Relaxed crystal structures

Cs4CaBr6 (R-3c), relaxed in r2SCAN+rVV10:
{"group": "R-3c", "cell": {"a": 13.484, "c": 17.21}, "sites": [["Cs", "6a", 0, 0, 0.25], ["Cs", "18e", 0.3704, 0, 0.25], ["Ca", "6b", 0, 0, 0], ["Br", "36f", 0.0254, 0.1872, 0.4022]]}

Cs6SBr4 (R-3c), relaxed in r2SCAN+rVV10:
{"group": "R-3c", "cell": {"a": 13.895, "c": 17.605}, "sites": [["Cs", "36f", 0.0363, 0.2031, 0.3925], ["S", "6b", 0, 0, 0], ["Br", "6a", 0, 0, 0.25], ["Br", "18e", 0.3879, 0, 0.25]]}
